Relaxed structures: R-3m Ti5Al2C3(0001) on Ibam SiSe2(010)

13 cells of Ti5Al2C3(0001) on 3 of SiSe2(010), with [5-1-40] along [101]; the film is strained by +4.9% and −4.7% in the plane and +0.3% along its normal. The learned potential PET-MAD placed the film on the substrate, for up to three pairs of terminations. DFT then relaxed up to 6 Å on each side of the interface, with the rest of the substrate held and the rest of the film rigid, and the same atoms of each slab alone.

The interface (26 Al, 39 C, 48 Se, 24 Si and 65 Ti atoms), relaxed in r2SCAN+rVV10:
202
Lattice="5.8508 6.0077 0 -11.7015 6.0077 0 0 0 46.08" pbc="T T F"
Se -2.926 1.771 6.796
Se -5.853 4.267 6.806
Se -0.002 4.267 6.806
Se -8.777 7.778 6.796
Se -2.926 7.778 6.796
Se -5.853 10.275 6.806
Si -4.391 3.014 8.023
Si -1.464 3.014 8.026
Si 1.459 3.014 8.023
Si -7.315 9.022 8.026
Si -4.391 9.021 8.023
Si -1.464 9.022 8.026
Se 0 1.739 9.227
Se -2.929 4.278 9.235
Se 2.922 4.278 9.235
Se -5.851 7.747 9.227
Se 0 7.747 9.227
Se -2.929 10.286 9.235
Se -5.851 4.725 11.69
Se 0 4.725 11.69
Se -8.776 7.29 11.69
Se -2.925 7.29 11.69
Se 2.925 7.29 11.69
Se -5.851 10.733 11.69
Si -10.239 6.008 12.886
Si -7.313 6.008 12.886
Si -4.388 6.008 12.886
Si -1.463 6.008 12.886
Si 1.463 6.008 12.886
Si 4.388 6.008 12.886
Se 0 1.283 14.082
Se -8.776 4.725 14.082
Se -2.925 4.725 14.082
Se 2.925 4.725 14.082
Se -5.851 7.29 14.082
Se 0 7.29 14.082
Se -2.925 1.721 16.51
Se -5.851 4.287 16.51
Se 0 4.287 16.51
Se -8.776 7.729 16.51
Se -2.925 7.729 16.51
Se -5.851 10.294 16.51
Si -4.388 3.004 17.707
Si -1.463 3.004 17.707
Si 1.463 3.004 17.707
Si -7.314 9.012 17.707
Si -4.388 9.012 17.707
Si -1.463 9.012 17.707
Se 0 1.721 18.903
Se -2.925 4.287 18.903
Se 2.925 4.287 18.903
Se -5.851 7.729 18.903
Se 0 7.729 18.903
Se -2.925 10.294 18.903
Se -5.664 10.753 20.64
Se -8.412 6.933 21.238
Se -2.859 7.33 21.422
Se 0.044 5.417 21.668
Si -9.968 5.455 21.894
Se 3.289 6.8 22.087
Se -5.619 5.645 22.877
Si -1.622 6.275 23.072
Si 1.363 6.224 23.309
Si -7.544 6.836 23.396
Si -3.98 7.232 23.423
Se 2.259 3.254 23.54
Se -6.139 9.139 23.531
Se -2.816 10.036 23.499
Se -2.401 3.999 23.604
Si 3.804 5.169 23.552
Se 0.445 8.549 23.551
Se -11.06 6.496 23.655
Ti -4.408 8.884 25.435
Ti -2.197 1.454 25.495
Ti -4.03 3.71 25.529
Ti -8.984 5.626 25.479
Ti -5.783 6.102 25.508
Ti -2.638 6.476 25.494
Ti -7.641 8.398 25.518
Ti -1.269 9.278 25.499
Ti -6.267 11.106 25.504
Ti 0.978 1.984 25.567
Ti -0.847 4.234 25.584
Ti 2.263 4.748 25.577
Ti 0.456 6.996 25.594
C -7.287 5.021 26.534
C -2.767 8.243 26.543
C -0.578 0.864 26.571
C -2.351 3.152 26.627
C 3.935 4.095 26.622
C -4.156 5.459 26.555
C -1.007 5.915 26.64
C 2.171 6.451 26.633
C -9.118 7.337 26.59
C -5.941 7.785 26.574
C -4.592 10.562 26.584
C 0.799 3.655 26.65
C 0.331 8.7 26.671
Ti -3.853 2.101 27.903
Ti -0.703 2.546 27.894
Ti 2.451 3.026 27.906
Ti -5.666 4.405 27.876
Ti -2.518 4.854 27.899
Ti 0.643 5.335 27.925
Ti 3.807 5.789 27.893
Ti -10.613 6.244 27.879
Ti -7.456 6.712 27.879
Ti -4.298 7.185 27.859
Ti -1.173 7.634 27.899
Ti -6.091 9.479 27.871
Ti -2.95 9.951 27.854
C -2.211 1.477 29.192
C 0.939 1.933 29.185
C -4.018 3.788 29.191
C -0.864 4.244 29.19
C 2.292 4.712 29.193
C -8.96 5.633 29.171
C -5.812 6.098 29.175
C -2.669 6.559 29.178
C 0.483 7.025 29.198
C -7.608 8.403 29.178
C -4.458 8.87 29.169
C -1.32 9.332 29.181
C -6.261 11.178 29.179
Ti -0.557 0.88 30.257
Ti -2.357 3.191 30.257
Ti 0.794 3.653 30.257
Ti 3.944 4.115 30.257
Ti -7.307 5.04 30.257
Ti -4.157 5.502 30.257
Ti -1.007 5.964 30.257
Ti 2.144 6.426 30.257
Ti -9.108 7.35 30.257
Ti -5.957 7.812 30.257
Ti -2.807 8.275 30.257
Ti 0.344 8.737 30.257
Ti -4.607 10.585 30.257
Al -3.843 2.13 32.549
Al -0.693 2.592 32.549
Al 2.458 3.054 32.549
Al -5.644 4.441 32.549
Al -2.493 4.903 32.549
Al 0.657 5.365 32.549
Al 3.808 5.827 32.549
Al -10.594 6.289 32.549
Al -7.444 6.751 32.549
Al -4.293 7.213 32.549
Al -1.143 7.676 32.549
Al -6.094 9.524 32.549
Al -2.943 9.986 32.549
Ti -0.559 0.869 34.806
Ti -2.36 3.18 34.806
Ti 0.791 3.642 34.806
Ti 3.941 4.104 34.806
Ti -7.31 5.029 34.806
Ti -4.16 5.491 34.806
Ti -1.01 5.953 34.806
Ti 2.141 6.415 34.806
Ti -9.111 7.339 34.806
Ti -5.96 7.801 34.806
Ti -2.81 8.264 34.806
Ti 0.341 8.726 34.806
Ti -4.61 10.574 34.806
C -2.207 1.477 35.95
C 0.943 1.939 35.95
C -4.008 3.787 35.95
C -0.857 4.249 35.95
C 2.293 4.712 35.95
C -8.958 5.636 35.95
C -5.808 6.098 35.95
C -2.658 6.56 35.95
C 0.493 7.022 35.95
C -7.608 8.409 35.95
C -4.458 8.871 35.95
C -1.307 9.333 35.95
C -6.258 11.181 35.95
Ti -3.86 2.083 37.107
Ti -0.709 2.545 37.107
Ti 2.441 3.007 37.107
Ti -5.66 4.393 37.107
Ti -2.51 4.855 37.107
Ti 0.641 5.317 37.107
Ti 3.791 5.78 37.107
Ti -10.611 6.242 37.107
Ti -7.46 6.704 37.107
Ti -4.31 7.166 37.107
Ti -1.159 7.628 37.107
Ti -6.11 9.477 37.107
Ti -2.959 9.939 37.107
Al -0.572 0.803 39.34
Al -2.372 3.114 39.34
Al 0.778 3.576 39.34
Al 3.929 4.038 39.34
Al -7.323 4.962 39.34
Al -4.172 5.424 39.34
Al -1.022 5.886 39.34
Al 2.129 6.349 39.34
Al -9.123 7.273 39.34
Al -5.972 7.735 39.34
Al -2.822 8.197 39.34
Al 0.328 8.659 39.34
Al -4.622 10.508 39.34

The strained slab of R-3m Ti5Al2C3(0001) alone (26 Al, 39 C and 65 Ti atoms), relaxed in r2SCAN+rVV10:
130
Lattice="5.8508 6.0077 0 -11.7015 6.0077 0 0 0 26.88" pbc="T T F"
Ti -2.154 1.413 6.549
Ti 0.996 1.875 6.549
Ti -3.954 3.724 6.549
Ti -0.804 4.186 6.549
Ti 2.347 4.648 6.549
Ti -8.905 5.572 6.549
Ti -5.755 6.034 6.549
Ti -2.604 6.496 6.549
Ti 0.546 6.959 6.549
Ti -7.555 8.345 6.549
Ti -4.404 8.807 6.549
Ti -1.254 9.269 6.549
Ti -6.205 11.118 6.549
C -0.496 0.825 7.572
C -2.296 3.136 7.572
C 0.854 3.598 7.572
C -7.247 4.984 7.572
C -4.097 5.446 7.572
C -0.946 5.908 7.572
C 2.204 6.371 7.572
C -9.047 7.295 7.572
C -5.897 7.757 7.572
C -2.746 8.219 7.572
C 0.404 8.681 7.572
C -7.697 10.068 7.572
C -4.547 10.53 7.572
Ti -3.806 2.054 8.906
Ti -0.655 2.516 8.906
Ti 2.495 2.979 8.906
Ti -5.606 4.365 8.906
Ti -2.455 4.827 8.906
Ti 0.695 5.289 8.906
Ti 3.845 5.751 8.906
Ti -10.556 6.214 8.906
Ti -7.406 6.676 8.906
Ti -4.256 7.138 8.906
Ti -1.105 7.6 8.906
Ti -6.056 9.448 8.906
Ti -2.905 9.911 8.906
C -2.162 1.44 10.187
C 0.989 1.902 10.187
C -3.962 3.751 10.187
C -0.811 4.213 10.187
C 2.339 4.675 10.187
C -8.913 5.599 10.187
C -5.762 6.061 10.187
C -2.612 6.523 10.188
C 0.539 6.985 10.187
C -7.562 8.372 10.187
C -4.412 8.834 10.187
C -1.262 9.296 10.187
C -6.212 11.145 10.187
Ti -0.505 0.845 11.263
Ti -2.305 3.156 11.263
Ti 0.845 3.618 11.263
Ti -7.256 5.005 11.263
Ti -4.106 5.467 11.263
Ti -0.955 5.929 11.263
Ti 2.195 6.391 11.263
Ti -9.056 7.315 11.263
Ti -5.906 7.777 11.263
Ti -2.755 8.239 11.263
Ti 0.395 8.702 11.263
Ti -7.706 10.088 11.263
Ti -4.556 10.55 11.263
Al -3.792 2.095 13.554
Al -0.641 2.557 13.554
Al 2.509 3.019 13.554
Al -5.592 4.406 13.554
Al -2.442 4.868 13.554
Al 0.709 5.33 13.554
Al 3.859 5.792 13.554
Al -10.543 6.254 13.554
Al -7.392 6.716 13.554
Al -4.242 7.178 13.554
Al -1.092 7.641 13.554
Al -6.042 9.489 13.554
Al -2.892 9.951 13.554
Ti -0.508 0.834 15.811
Ti -2.308 3.145 15.811
Ti 0.842 3.607 15.811
Ti -7.259 4.994 15.811
Ti -4.108 5.456 15.811
Ti -0.958 5.918 15.811
Ti 2.192 6.38 15.811
Ti -9.059 7.304 15.811
Ti -5.909 7.766 15.811
Ti -2.758 8.229 15.811
Ti 0.392 8.691 15.811
Ti -7.709 10.077 15.811
Ti -4.558 10.539 15.811
C -2.156 1.442 16.956
C 0.994 1.904 16.956
C -3.956 3.752 16.956
C -0.806 4.214 16.956
C 2.345 4.677 16.956
C -8.907 5.601 16.956
C -5.756 6.063 16.956
C -2.606 6.525 16.956
C 0.544 6.987 16.956
C -7.557 8.374 16.956
C -4.406 8.836 16.956
C -1.256 9.298 16.956
C -6.207 11.146 16.956
Ti -3.808 2.047 18.112
Ti -0.658 2.51 18.112
Ti 2.493 2.972 18.112
Ti -5.608 4.358 18.112
Ti -2.458 4.82 18.112
Ti 0.692 5.282 18.112
Ti 3.843 5.745 18.112
Ti -10.559 6.207 18.112
Ti -7.409 6.669 18.112
Ti -4.258 7.131 18.112
Ti -1.108 7.593 18.112
Ti -6.059 9.442 18.112
Ti -2.908 9.904 18.112
Al -0.52 0.768 20.345
Al -2.32 3.079 20.345
Al 0.83 3.541 20.345
Al -7.271 4.927 20.345
Al -4.121 5.389 20.345
Al -0.97 5.851 20.345
Al 2.18 6.314 20.345
Al -9.071 7.238 20.345
Al -5.921 7.7 20.345
Al -2.771 8.162 20.345
Al 0.38 8.624 20.345
Al -7.721 10.011 20.345
Al -4.571 10.473 20.345
